Relaxed point defects in GeGa2Se2Br2 (R-3m)

Each is one defect in a periodic cell, named by the atoms that it adds and removes. Nearby atoms may have rearranged, and its site needn't be the most stable one. Unless it was free, the lattice is the bulk crystal's, which may come from another functional.

One interstitial Ge atom (Br14Ga14Ge8Se14, charge -4), relaxed in r2SCAN+rVV10:
50
Lattice="-9.5739 3.3165 0 -1.9148 9.9495 0 -1.9148 -1.1055 -14.5312" pbc="T T T"
Ge -12.388 8.766 -14.247
Ge -4.616 2.023 -14.137
Ge -7.906 8.318 -13.964
Ge -10.931 2.581 -13.912
Br -5.706 7.546 -12.745
Br -7.339 4.311 -12.442
Br -11.477 4.454 -12.415
Br -11.303 11.22 -12.379
Br -9.621 7.76 -12.318
Br -5.523 0.814 -12.161
Br -3.579 4.306 -12.175
Se -7.596 2.244 -9.639
Se -9.517 5.573 -9.636
Se -5.679 5.583 -9.587
Se -11.445 8.908 -9.599
Se -3.77 8.886 -9.61
Se -3.809 2.256 -9.548
Se -7.604 8.851 -9.533
Ga -5.737 1.129 -8.468
Ga -1.859 1.153 -8.535
Ga -7.612 4.445 -8.534
Ga -3.775 4.473 -8.47
Ga -9.566 7.764 -8.489
Ga -5.663 7.774 -8.464
Ga -11.417 11.097 -8.497
Ga -1.883 1.178 -6.144
Ga -7.663 4.447 -6.143
Ga -3.791 4.451 -6.072
Ga -9.605 7.807 -6.101
Ga -5.713 7.834 -6.085
Ga -11.462 11.083 -6.098
Ga -7.659 11.106 -6.07
Se -7.675 6.679 -5.112
Se -9.588 3.344 -5.025
Se -5.75 3.369 -4.992
Se -3.82 6.677 -5.007
Se -5.704 10.059 -4.986
Se -1.88 3.328 -4.927
Se -9.564 9.983 -4.91
Br -6.168 8.024 -2.555
Br -7.983 4.671 -2.517
Br -3.86 4.643 -2.315
Br -2.515 8.169 -2.142
Br -7.924 11.406 -1.817
Br -2.122 1.375 -1.277
Br -9.738 8.012 -1.17
Ge -5.133 3.292 -0.488
Ge -3.407 6.631 -0.468
Ge -7.006 4.904 -0.262
Ge -5.881 7.071 -0.317

One interstitial Ge atom (Br14Ga14Ge8Se14, charge +1, atomic moments summing to 0.5 μB), loosely relaxed in r2SCAN+rVV10:
50
Lattice="-9.5739 3.3165 0 -1.9148 9.9495 0 -1.9148 -1.1055 -14.5312" pbc="T T T"
Br -5.754 1.108 -12.916
Br -7.666 4.338 -12.87
Br -11.447 4.433 -12.93
Br -3.816 4.43 -12.897
Br -5.654 7.852 -12.903
Br -11.497 11.029 -12.922
Br -9.572 7.745 -12.816
Ge -7.613 6.64 -11.221
Se -7.666 2.212 -9.593
Se -3.817 2.227 -9.619
Se -11.464 8.844 -9.597
Se -3.845 8.822 -9.6
Se -9.575 5.508 -9.541
Se -5.746 5.518 -9.481
Se -7.642 8.852 -9.517
Ga -11.49 11.049 -8.463
Ga -1.975 1.035 -8.422
Ga -5.713 1.196 -8.428
Ga -7.682 4.352 -8.387
Ga -3.74 4.374 -8.434
Ga -9.594 7.735 -8.423
Ga -5.707 7.763 -8.381
Ga -1.96 1.083 -5.989
Ga -7.697 4.403 -5.976
Ga -3.853 4.432 -6.004
Ga -9.599 7.738 -6.005
Ga -5.758 7.751 -5.97
Ga -11.5 11.055 -6.037
Ga -7.668 11.055 -5.994
Se -9.613 3.285 -4.875
Se -5.761 3.32 -4.883
Se -1.94 3.307 -4.901
Se -7.691 6.625 -4.907
Se -3.835 6.633 -4.898
Se -9.597 9.945 -4.906
Se -5.792 9.938 -4.838
Br -1.923 1.136 -1.763
Br -7.603 4.487 -1.818
Br -9.55 7.725 -1.764
Br -5.689 7.762 -1.782
Br -7.647 11.06 -1.775
Br -3.813 4.476 -1.714
Br -1.882 7.692 -1.729
Ge -7.656 6.622 -0.174
Ge -5.759 3.273 -0.063
Ge -9.53 3.385 -0.082
Ge -3.8 6.624 -0.103
Ge -9.596 9.957 -0.079
Ge -5.716 9.997 -0.142
Ge -1.908 3.329 -0.028

One interstitial Ge atom (Br14Ga14Ge8Se14, charge -1, atomic moments summing to 0.6 μB), loosely relaxed in r2SCAN+rVV10:
50
Lattice="-9.5739 3.3165 0 -1.9148 9.9495 0 -1.9148 -1.1055 -14.5312" pbc="T T T"
Ge -5.692 5.753 -14.221
Ge -11.56 8.89 -13.808
Ge -7.679 9.113 -13.762
Br -11.412 4.001 -13.247
Br -7.574 4.539 -12.957
Br -5.68 1.322 -12.592
Br -3.913 4.31 -12.639
Br -9.925 7.268 -12.512
Br -5.889 7.593 -12.269
Br -11.207 10.743 -12.184
Se -3.773 2.184 -9.669
Se -7.607 2.228 -9.564
Se -9.508 5.463 -9.597
Se -5.7 5.509 -9.598
Se -7.657 8.85 -9.611
Se -3.793 8.85 -9.617
Se -11.47 8.784 -9.532
Ga -5.684 1.103 -8.501
Ga -1.892 1.097 -8.492
Ga -3.825 4.349 -8.481
Ga -9.535 7.674 -8.496
Ga -5.726 7.737 -8.516
Ga -11.467 11.039 -8.502
Ga -7.594 4.416 -8.441
Ga -1.897 1.133 -6.088
Ga -3.84 4.4 -6.087
Ga -9.513 7.73 -6.107
Ga -5.738 7.764 -6.103
Ga -11.447 11.045 -6.108
Ga -7.578 11.056 -6.091
Ga -7.585 4.45 -6.043
Se -9.541 3.332 -5.04
Se -1.889 3.357 -4.999
Se -3.835 6.622 -5.026
Se -9.508 9.935 -5.023
Se -5.711 3.276 -4.913
Se -7.629 6.664 -4.934
Se -5.698 9.942 -4.928
Br -1.915 7.714 -2.527
Br -1.583 1.519 -2.284
Br -7.406 4.768 -2.14
Br -3.782 4.662 -1.661
Br -9.571 7.987 -1.656
Br -7.484 11.214 -1.49
Br -5.563 8.025 -1.449
Ge -10.963 12.022 -0.476
Ge -2.001 3.504 -0.409
Ge -6.676 3.157 -0.22
Ge -7.585 6.688 -0.195
Ge -3.329 10.255 -0.119

One interstitial Ge atom (Br14Ga14Ge8Se14, charge -3, atomic moments summing to 0.7 μB), loosely relaxed in r2SCAN+rVV10:
50
Lattice="-9.5739 3.3165 0 -1.9148 9.9495 0 -1.9148 -1.1055 -14.5312" pbc="T T T"
Ge -12.211 8.725 -14.16
Ge -4.384 1.987 -14.138
Ge -10.887 2.571 -13.972
Ge -7.823 8.322 -13.934
Br -5.635 7.544 -12.761
Br -11.535 4.454 -12.496
Br -7.341 4.362 -12.409
Br -9.674 7.731 -12.446
Br -11.389 11.23 -12.361
Br -5.603 0.702 -12.321
Br -3.6 4.251 -12.198
Se -7.628 2.233 -9.655
Se -3.858 2.228 -9.551
Se -9.567 5.578 -9.632
Se -5.705 5.577 -9.591
Se -7.663 8.842 -9.557
Se -11.49 8.904 -9.595
Se -3.807 8.888 -9.599
Ga -7.646 4.439 -8.555
Ga -5.79 1.111 -8.464
Ga -1.901 1.148 -8.517
Ga -3.815 4.452 -8.466
Ga -9.613 7.764 -8.48
Ga -5.714 7.777 -8.489
Ga -11.448 11.102 -8.493
Ga -7.672 4.444 -6.16
Ga -1.908 1.191 -6.126
Ga -3.821 4.436 -6.065
Ga -9.625 7.815 -6.089
Ga -5.741 7.83 -6.115
Ga -11.477 11.091 -6.093
Ga -7.701 11.1 -6.066
Se -7.688 6.674 -5.12
Se -9.597 3.36 -5.03
Se -5.779 3.356 -4.981
Se -3.846 6.678 -5.031
Se -5.739 10.05 -5.009
Se -1.905 3.34 -4.921
Se -9.596 9.986 -4.895
Br -7.936 4.686 -2.48
Br -6.171 8.056 -2.547
Br -3.825 4.683 -2.347
Br -2.444 8.209 -2.145
Br -7.821 11.402 -1.512
Br -2.178 1.299 -1.279
Br -9.773 7.967 -1.162
Ge -4.961 3.44 -0.457
Ge -3.269 6.768 -0.405
Ge -5.782 7.053 -0.4
Ge -6.954 4.942 -0.23

One interstitial Se atom (Br14Ga14Ge7Se15, charge +2), loosely relaxed in r2SCAN+rVV10:
50
Lattice="-9.5739 3.3165 0 -1.9148 9.9495 0 -1.9148 -1.1055 -14.5312" pbc="T T T"
Ge -11.466 2.218 -14.519
Ge -7.668 2.216 -14.518
Ge -5.742 5.509 -14.484
Br -5.726 1.118 -12.899
Br -11.462 4.447 -12.856
Br -9.583 7.708 -12.872
Br -7.674 4.396 -12.826
Br -3.857 4.422 -12.848
Br -5.744 7.748 -12.769
Br -11.483 11 -12.845
Se -7.903 8.983 -9.879
Se -5.788 5.392 -9.828
Se -3.823 8.892 -9.656
Se -7.768 2.174 -9.566
Se -3.897 2.234 -9.615
Se -9.643 5.54 -9.625
Se -11.577 8.852 -9.649
Ga -5.93 7.785 -9.395
Ga -9.64 7.755 -8.551
Ga -5.793 1.106 -8.509
Ga -2.007 1.139 -8.479
Ga -7.767 4.402 -8.532
Ga -3.875 4.443 -8.491
Ga -11.589 10.982 -8.428
Se -6.369 6.73 -7.058
Ga -1.893 1.132 -6.053
Ga -7.743 4.212 -6.07
Ga -9.703 7.85 -6.117
Ga -7.682 10.996 -6.081
Ga -3.909 4.45 -6.045
Ga -11.526 11.018 -5.986
Ga -5.424 7.858 -5.123
Se -1.934 3.333 -4.958
Se -7.754 6.653 -4.984
Se -9.655 3.257 -4.863
Se -5.787 3.266 -4.94
Se -9.574 9.959 -4.897
Se -5.738 10.151 -4.742
Se -3.61 6.468 -4.569
Br -9.523 7.718 -1.776
Br -5.731 7.75 -1.764
Br -1.896 1.121 -1.681
Br -7.678 4.408 -1.724
Br -3.83 4.433 -1.651
Br -1.898 7.752 -1.65
Br -7.642 11.056 -1.666
Ge -1.88 3.318 -0.034
Ge -7.664 6.628 -0.047
Ge -9.569 9.937 -0.008
Ge -5.746 9.956 -0.012

One interstitial Se atom (Br14Ga14Ge7Se15, charge +4), loosely relaxed in r2SCAN+rVV10:
50
Lattice="-9.5739 3.3165 0 -1.9148 9.9495 0 -1.9148 -1.1055 -14.5312" pbc="T T T"
Ge -7.611 2.154 -14.48
Ge -11.541 8.837 -14.517
Br -5.751 1.079 -12.898
Br -11.447 4.408 -12.934
Br -3.841 4.451 -12.917
Br -11.484 11.031 -12.885
Br -7.645 4.342 -12.774
Br -9.637 7.771 -12.794
Br -5.696 7.793 -12.757
Se -7.655 6.621 -11.255
Se -3.833 2.22 -9.681
Se -7.704 2.262 -9.634
Se -3.845 8.8 -9.634
Se -11.434 8.863 -9.626
Se -9.512 5.585 -9.492
Se -5.812 5.551 -9.495
Se -7.642 8.776 -9.511
Ga -2.002 1.027 -8.551
Ga -5.782 1.22 -8.554
Ga -3.721 4.393 -8.548
Ga -11.495 11.058 -8.464
Ga -5.683 7.755 -8.355
Ga -7.683 4.354 -8.343
Ga -9.617 7.802 -8.347
Ga -1.847 1.127 -6.061
Ga -3.878 4.47 -6.06
Ga -7.664 10.983 -6.078
Ga -11.483 11.058 -6.037
Ga -7.696 4.424 -5.936
Ga -5.731 7.714 -5.946
Ga -9.553 7.765 -5.938
Se -5.736 3.265 -5.014
Se -1.958 3.324 -4.998
Se -5.719 9.974 -4.997
Se -9.615 3.303 -4.885
Se -3.812 6.611 -4.895
Se -9.555 9.98 -4.894
Se -7.66 6.63 -4.849
Br -5.735 7.778 -1.834
Br -1.893 1.079 -1.722
Br -7.72 4.383 -1.677
Br -3.859 4.453 -1.704
Br -1.851 7.643 -1.69
Br -9.546 7.753 -1.729
Br -7.613 11.185 -1.667
Ge -7.679 6.644 -0.199
Ge -3.819 6.608 -0.167
Ge -5.708 9.976 -0.169
Ge -1.906 3.314 -0.027
Ge -9.534 3.356 -0.005

One interstitial Se atom (Br14Ga14Ge7Se15, charge -2), loosely relaxed in r2SCAN+rVV10:
50
Lattice="-9.5739 3.3165 0 -1.9148 9.9495 0 -1.9148 -1.1055 -14.5312" pbc="T T T"
Ge -3.686 2.253 -14.483
Ge -7.545 8.887 -14.497
Br -5.239 7.902 -13.158
Br -7.502 4.365 -12.969
Br -11.304 4.443 -12.929
Br -9.644 7.867 -12.91
Br -11.304 11.111 -12.939
Br -5.626 1.158 -12.826
Br -3.728 4.435 -12.829
Se -7.198 6.982 -11.053
Se -7.835 2.267 -9.559
Se -3.855 8.824 -9.618
Se -3.853 2.075 -9.465
Se -9.589 5.59 -9.501
Se -11.656 8.782 -9.472
Se -5.647 5.101 -9.306
Se -7.999 9.221 -9.219
Ga -6.021 7.622 -9.046
Ga -1.898 1.035 -8.408
Ga -11.597 11.016 -8.436
Ga -7.756 4.373 -8.349
Ga -9.737 7.784 -8.346
Ga -5.934 1.401 -8.236
Ga -3.789 4.149 -8.202
Ga -5.876 7.685 -6.492
Ga -1.964 1.078 -5.981
Ga -11.547 11.038 -6.014
Ga -7.738 4.397 -5.934
Ga -9.687 7.693 -5.945
Ga -7.747 11.187 -5.865
Ga -3.806 4.309 -5.825
Se -3.973 6.642 -5.053
Se -5.839 9.842 -5.057
Se -7.679 6.665 -4.986
Se -9.655 9.933 -4.857
Se -9.649 3.258 -4.817
Se -1.914 3.213 -4.681
Se -5.82 3.384 -4.678
Br -7.27 4.703 -1.883
Br -1.884 7.81 -1.9
Br -1.87 1.152 -1.696
Br -3.61 4.502 -1.729
Br -9.442 7.723 -1.726
Br -5.554 7.85 -1.721
Br -7.495 10.934 -1.718
Ge -9.353 3.362 -0.274
Ge -7.508 6.665 -0.104
Ge -3.622 6.708 -0.134
Ge -5.601 3.409 -0.047
Ge -9.453 9.972 -0.023

One interstitial Se atom (Br14Ga14Ge7Se15, charge -4), relaxed in r2SCAN+rVV10:
50
Lattice="-9.5739 3.3165 0 -1.9148 9.9495 0 -1.9148 -1.1055 -14.5312" pbc="T T T"
Ge -3.47 2.447 -14.253
Ge -10.186 5.733 -14.314
Ge -11.507 8.207 -14.301
Br -5.83 1.035 -12.864
Br -7.572 4.349 -12.892
Br -5.675 7.635 -12.885
Br -11.463 11.143 -12.891
Br -2.058 1.076 -12.559
Br -3.825 4.39 -12.559
Br -9.573 7.677 -12.646
Se -7.27 9.013 -9.975
Se -9.496 5.283 -9.877
Se -11.491 8.948 -9.851
Se -7.553 2.202 -9.566
Se -3.804 2.262 -9.61
Se -5.728 5.526 -9.623
Se -3.717 8.779 -9.516
Ga -5.665 0.965 -8.561
Ga -1.844 1.162 -8.553
Ga -3.675 4.469 -8.557
Ga -5.766 7.764 -8.586
Ga -7.668 4.471 -8.539
Ga -11.353 10.957 -8.505
Ga -10.627 7.051 -8.209
Se -8.778 8.215 -7.306
Ga -1.877 1.11 -6.129
Ga -7.598 4.471 -6.107
Ga -3.713 4.465 -6.136
Ga -5.752 7.674 -6.148
Ga -11.332 11.018 -6.076
Ga -7.612 10.988 -6.128
Se -5.647 3.319 -5.085
Ga -9.399 7.802 -5.051
Se -9.528 3.332 -5.02
Se -3.726 6.649 -4.991
Se -5.702 9.867 -4.992
Se -2.011 3.217 -4.833
Se -7.301 6.417 -4.657
Se -9.479 10.326 -4.628
Br -9.508 7.727 -2.39
Br -7.67 4.278 -1.78
Br -3.84 4.468 -1.77
Br -1.931 1.126 -1.719
Br -5.72 7.692 -1.662
Br -1.9 7.775 -1.722
Br -7.555 10.961 -1.674
Ge -11.379 13.105 -0.16
Ge -3.966 6.603 -0.124
Ge -5.639 10.053 -0.14
Ge -5.727 3.307 -0.018

One interstitial Se atom (Br14Ga14Ge7Se15, charge -1, atomic moments summing to 0.6 μB), loosely relaxed in r2SCAN+rVV10:
50
Lattice="-9.5739 3.3165 0 -1.9148 9.9495 0 -1.9148 -1.1055 -14.5312" pbc="T T T"
Br -5.576 7.642 -13.027
Br -5.709 1.095 -12.915
Br -11.44 4.351 -12.911
Br -7.6 4.409 -12.914
Br -3.773 4.357 -12.918
Br -9.598 7.72 -12.939
Br -11.433 10.989 -12.89
Se -7.144 8.321 -10.5
Se -7.633 2.287 -9.692
Se -3.739 2.107 -9.613
Se -5.612 5.272 -9.644
Se -9.529 5.616 -9.56
Se -11.529 8.82 -9.62
Se -3.584 8.84 -9.639
Ga -5.61 7.62 -8.851
Ga -1.823 1.051 -8.475
Ga -7.632 4.441 -8.487
Ga -11.337 11.02 -8.475
Ga -3.773 4.272 -8.434
Ga -5.781 1.552 -8.307
Ga -9.919 7.663 -8.24
Se -8.053 9.16 -8.109
Ga -5.807 7.745 -6.389
Ga -11.444 11.021 -6.053
Ga -1.933 1.091 -6.05
Ga -3.823 4.35 -5.989
Ga -7.626 4.42 -6.048
Ga -7.706 11.195 -5.907
Ga -9.76 7.694 -5.845
Se -3.868 6.634 -5.068
Se -9.57 3.303 -4.967
Se -7.655 6.664 -5.037
Se -5.778 9.872 -5.049
Se -9.612 9.965 -4.792
Se -2.033 3.183 -4.715
Se -5.77 3.441 -4.732
Br -1.869 1.028 -1.753
Br -3.777 4.342 -1.755
Br -7.563 4.467 -1.807
Br -9.515 7.694 -1.755
Br -5.687 7.725 -1.776
Br -1.875 7.715 -1.847
Br -7.568 11.013 -1.74
Ge -3.738 6.622 -0.152
Ge -7.626 6.561 -0.087
Ge -5.698 9.907 -0.093
Ge -11.412 13.168 -0.149
Ge -5.677 3.324 -0.038
Ge -1.859 3.267 -0.037
Ge -9.507 9.904 -0.041

One interstitial Se atom (Br14Ga14Ge7Se15, charge -3, atomic moments summing to 0.6 μB), loosely relaxed in r2SCAN+rVV10:
50
Lattice="-9.5739 3.3165 0 -1.9148 9.9495 0 -1.9148 -1.1055 -14.5312" pbc="T T T"
Ge -7.656 2.193 -14.484
Ge -10.121 5.726 -14.356
Ge -11.504 8.23 -14.38
Ge -3.483 2.412 -14.339
Br -5.833 1.06 -12.821
Br -7.61 4.339 -12.823
Br -5.704 7.639 -12.827
Br -11.467 11.104 -12.838
Br -9.59 7.697 -12.67
Br -11.597 4.376 -12.628
Br -3.842 4.396 -12.649
Se -7.271 9.018 -9.973
Se -9.533 5.297 -9.843
Se -11.535 8.933 -9.849
Se -5.764 5.529 -9.654
Se -7.549 2.212 -9.587
Se -3.767 2.265 -9.628
Se -3.712 8.725 -9.562
Ga -5.653 0.975 -8.571
Ga -1.88 1.031 -8.586
Ga -3.776 4.484 -8.584
Ga -5.793 7.762 -8.57
Ga -7.654 4.45 -8.501
Ga -10.446 7.164 -8.502
Ga -11.327 10.976 -8.484
Se -8.811 8.193 -7.258
Ga -1.857 1.103 -6.164
Ga -3.709 4.483 -6.165
Ga -7.585 4.489 -6.076
Ga -5.708 7.674 -6.132
Ga -11.299 11.025 -6.055
Ga -7.591 11.017 -6.14
Se -5.621 3.335 -5.098
Se -9.529 3.345 -5.023
Se -3.692 6.645 -4.997
Ga -9.409 7.786 -4.99
Se -5.667 9.891 -5.022
Se -2.028 3.205 -4.902
Se -7.266 6.436 -4.649
Se -9.44 10.336 -4.637
Br -9.558 7.7 -2.457
Br -1.906 1.119 -1.658
Br -7.714 4.323 -1.702
Br -3.816 4.46 -1.705
Br -1.934 7.727 -1.671
Br -5.762 7.728 -1.626
Br -7.571 10.961 -1.628
Ge -3.986 6.605 -0.064
Ge -5.662 10.043 -0.053
Ge -11.405 13.094 -0.083

One interstitial Br atom (Br15Ga14Ge7Se14, charge +1), relaxed in r2SCAN+rVV10:
50
Lattice="-9.5739 3.3165 0 -1.9148 9.9495 0 -1.9148 -1.1055 -14.5312" pbc="T T T"
Br -5.754 7.949 -13.219
Br -5.785 1.123 -12.954
Br -11.481 4.425 -12.978
Br -7.734 4.352 -13.019
Br -3.765 4.353 -13.013
Br -9.531 7.754 -12.935
Br -11.547 11.068 -12.943
Br -5.763 6.247 -11.003
Se -7.688 2.23 -9.564
Se -3.831 2.232 -9.573
Se -9.569 5.542 -9.568
Se -11.49 8.849 -9.568
Se -7.644 8.907 -9.511
Se -3.849 8.887 -9.521
Se -5.75 5.517 -8.773
Ga -1.922 1.138 -8.404
Ga -5.764 1.169 -8.4
Ga -9.56 7.755 -8.419
Ga -11.516 11.052 -8.418
Ga -7.915 4.295 -8.28
Ga -3.59 4.289 -8.291
Ga -5.757 8.049 -8.199
Ga -1.918 1.139 -5.964
Ga -9.593 7.775 -5.995
Ga -11.49 11.071 -5.996
Ga -7.663 11.09 -5.979
Ga -7.728 4.424 -5.876
Ga -3.788 4.423 -5.888
Ga -5.762 7.857 -5.817
Se -5.762 3.348 -4.87
Se -7.699 6.667 -4.859
Se -3.834 6.659 -4.865
Se -9.583 9.972 -4.883
Se -9.634 3.285 -4.81
Se -1.877 3.323 -4.807
Se -5.76 10.066 -4.775
Br -7.607 4.506 -1.854
Br -7.734 11.09 -1.881
Br -1.91 1.125 -1.848
Br -3.839 4.461 -1.794
Br -1.915 7.716 -1.809
Br -9.583 7.773 -1.783
Br -5.715 7.76 -1.818
Ge -9.504 3.374 -0.249
Ge -3.83 6.614 -0.23
Ge -5.831 10.043 -0.243
Ge -5.783 3.309 -0.094
Ge -1.898 3.309 -0.103
Ge -7.664 6.663 -0.1
Ge -9.559 9.941 -0.087

One interstitial Br atom (Br15Ga14Ge7Se14, charge -1), loosely relaxed in r2SCAN+rVV10:
50
Lattice="-9.5739 3.3165 0 -1.9148 9.9495 0 -1.9148 -1.1055 -14.5312" pbc="T T T"
Ge -3.812 8.833 -13.578
Br -11.508 4.901 -13.072
Br -11.078 10.802 -13.089
Br -5.561 1.059 -12.993
Br -7.755 4.276 -12.991
Br -3.86 4.59 -13.036
Br -6.119 7.499 -13.017
Br -9.569 7.747 -13.042
Br -3.751 8.875 -11.168
Se -7.674 2.196 -9.634
Se -3.837 2.219 -9.626
Se -9.581 5.537 -9.623
Se -5.745 5.524 -9.624
Se -11.496 8.85 -9.629
Se -7.669 8.851 -9.643
Ga -5.75 1.095 -8.487
Ga -7.673 4.403 -8.494
Ga -3.836 4.429 -8.482
Ga -9.581 7.741 -8.474
Ga -5.98 7.621 -8.351
Ga -1.931 1.35 -8.343
Ga -11.3 10.931 -8.345
Se -3.858 8.846 -8.163
Ga -7.701 4.409 -6.062
Ga -3.815 4.432 -6.052
Ga -7.662 11.02 -6.053
Ga -9.571 7.725 -6.01
Ga -1.912 1.212 -5.941
Ga -5.867 7.69 -5.948
Ga -11.402 10.988 -5.943
Se -5.765 3.302 -5.003
Se -9.581 3.294 -4.91
Se -3.859 6.629 -4.944
Se -5.749 9.956 -4.928
Se -1.932 3.419 -4.821
Se -7.756 6.527 -4.818
Se -9.489 9.889 -4.817
Br -3.85 4.474 -2.055
Br -5.697 7.815 -1.963
Br -7.667 11.085 -1.964
Br -9.519 7.64 -1.942
Br -1.82 1.125 -1.706
Br -7.675 4.337 -1.68
Br -1.949 7.809 -1.709
Ge -5.686 3.338 -0.301
Ge -1.94 3.342 -0.299
Ge -3.825 6.609 -0.296
Ge -9.566 9.907 -0.282
Ge -7.589 6.634 -0.23
Ge -5.745 9.994 -0.231

One interstitial Br atom (Br15Ga14Ge7Se14, charge -3), loosely relaxed in r2SCAN+rVV10:
50
Lattice="-9.5739 3.3165 0 -1.9148 9.9495 0 -1.9148 -1.1055 -14.5312" pbc="T T T"
Ge -3.845 2.078 -14.416
Ge -7.676 2.313 -14.399
Ge -5.513 5.497 -14.39
Br -11.516 4.449 -12.856
Br -5.631 1.101 -12.822
Br -7.607 4.349 -12.844
Br -3.748 4.439 -12.832
Br -5.688 7.605 -12.803
Br -11.398 11.103 -12.796
Br -9.545 7.732 -12.146
Se -9.52 5.162 -9.837
Se -7.313 8.945 -9.827
Ga -9.465 7.655 -9.677
Se -11.608 8.932 -9.678
Se -7.575 2.138 -9.56
Se -5.713 5.495 -9.562
Se -3.777 2.251 -9.493
Se -3.775 8.812 -9.463
Ga -5.691 1.011 -8.444
Ga -1.85 1.117 -8.421
Ga -7.625 4.364 -8.419
Ga -5.724 7.678 -8.389
Ga -11.404 11.032 -8.359
Ga -3.789 4.441 -8.328
Br -8.903 7.309 -7.244
Ga -10.872 8.447 -6.28
Ga -1.88 1.203 -5.992
Ga -7.62 4.45 -5.969
Ga -5.764 7.591 -5.952
Ga -7.667 10.899 -6.026
Ga -3.887 4.402 -5.89
Ga -11.413 11.141 -5.924
Se -5.798 3.139 -4.952
Se -5.686 9.863 -4.99
Se -9.576 3.422 -4.861
Se -3.765 6.676 -4.85
Se -2.12 3.209 -4.665
Se -9.551 10.099 -4.724
Se -7.315 6.37 -4.605
Br -9.466 7.732 -1.972
Br -7.481 11.002 -1.985
Br -5.667 7.752 -1.906
Br -1.781 1.157 -1.681
Br -7.614 4.255 -1.658
Br -3.828 4.43 -1.695
Br -1.949 7.785 -1.7
Ge -7.602 7.198 -0.263
Ge -8.981 9.688 -0.316
Ge -6.08 9.678 -0.247
Ge -11.417 13.227 -0.026

Ga in place of one Se atom (Br14Ga15Ge7Se13, charge +1), relaxed in r2SCAN+rVV10:
49
Lattice="-9.5739 3.3165 0 -1.9148 9.9495 0 -1.9148 -1.1055 -14.5312" pbc="T T T"
Ge -7.682 2.211 -14.49
Ge -3.84 2.19 -14.468
Ge -9.579 5.526 -14.512
Ge -5.734 5.528 -14.475
Ge -11.5 8.834 -14.523
Ge -3.844 8.838 -14.463
Ge -7.672 8.851 -14.499
Br -5.765 1.103 -12.801
Br -7.68 4.399 -12.825
Br -3.83 4.412 -12.804
Br -9.6 7.739 -12.824
Br -11.529 11.069 -12.762
Br -11.508 4.359 -12.731
Br -5.73 7.74 -12.731
Se -3.754 2.202 -9.653
Se -5.799 5.348 -9.723
Se -9.479 5.676 -9.725
Se -7.676 8.888 -9.667
Se -7.686 2.201 -9.614
Ga -4.029 8.94 -9.577
Se -11.561 8.952 -9.628
Ga -5.788 7.538 -8.676
Ga -1.696 1.212 -8.601
Ga -5.658 1.111 -8.522
Ga -7.696 4.421 -8.498
Ga -3.855 4.417 -8.511
Ga -9.556 7.811 -8.526
Ga -11.265 10.979 -8.343
Ga -1.908 1.142 -6.153
Ga -5.803 7.718 -6.214
Ga -7.707 4.449 -6.071
Ga -3.865 4.448 -6.09
Ga -9.624 7.76 -6.106
Ga -7.666 11.112 -6.108
Ga -11.605 11.139 -5.926
Se -5.743 9.932 -5.088
Se -5.783 3.34 -4.965
Se -1.957 3.332 -4.987
Se -7.709 6.669 -4.987
Se -3.931 6.654 -4.952
Se -9.612 9.994 -5.022
Se -9.629 3.385 -4.896
Br -1.933 1.118 -1.651
Br -7.666 4.419 -1.652
Br -1.932 7.74 -1.666
Br -9.59 7.761 -1.659
Br -7.635 11.03 -1.67
Br -3.824 4.43 -1.612
Br -5.775 7.718 -1.639

Ga in place of one Se atom (Br14Ga15Ge7Se13, charge +3), relaxed in r2SCAN+rVV10:
49
Lattice="-9.5739 3.3165 0 -1.9148 9.9495 0 -1.9148 -1.1055 -14.5312" pbc="T T T"
Ge -3.866 2.184 -14.462
Ge -7.694 2.234 -14.432
Ge -5.737 5.52 -14.448
Br -9.601 7.734 -12.868
Br -5.803 1.102 -12.831
Br -7.669 4.426 -12.822
Br -3.853 4.39 -12.819
Br -11.518 4.33 -12.655
Br -11.59 11.1 -12.652
Br -5.698 7.77 -12.629
Ga -3.881 8.835 -10.98
Se -5.769 5.521 -9.653
Se -11.525 8.905 -9.66
Se -7.64 8.891 -9.66
Se -7.667 2.195 -9.647
Se -3.818 2.251 -9.633
Se -9.591 5.544 -9.639
Ga -5.699 1.123 -8.468
Ga -7.696 4.387 -8.481
Ga -3.856 4.485 -8.476
Ga -9.583 7.791 -8.53
Ga -1.921 1.426 -8.372
Ga -6.005 7.595 -8.405
Ga -11.228 10.925 -8.365
Ga -7.642 4.421 -6.057
Ga -3.845 4.435 -6.055
Ga -9.57 7.773 -6.101
Ga -1.907 1.062 -5.961
Ga -5.691 7.78 -5.982
Ga -7.651 11.087 -6.043
Ga -11.523 11.091 -5.945
Se -1.905 3.325 -4.99
Se -7.664 6.655 -5.001
Se -9.564 3.334 -4.889
Se -5.744 3.328 -4.919
Se -3.837 6.634 -4.893
Se -9.571 9.959 -4.949
Se -5.749 9.957 -4.897
Br -1.927 1.128 -1.723
Br -7.695 4.414 -1.717
Br -5.822 7.68 -1.657
Br -1.948 7.75 -1.715
Br -9.617 7.819 -1.647
Br -7.604 11.02 -1.645
Br -3.849 4.43 -1.533
Ge -0.027 0 -0.192
Ge -7.657 6.641 -0.035
Ge -9.598 9.911 0.001
Ge -5.802 9.959 -0.025
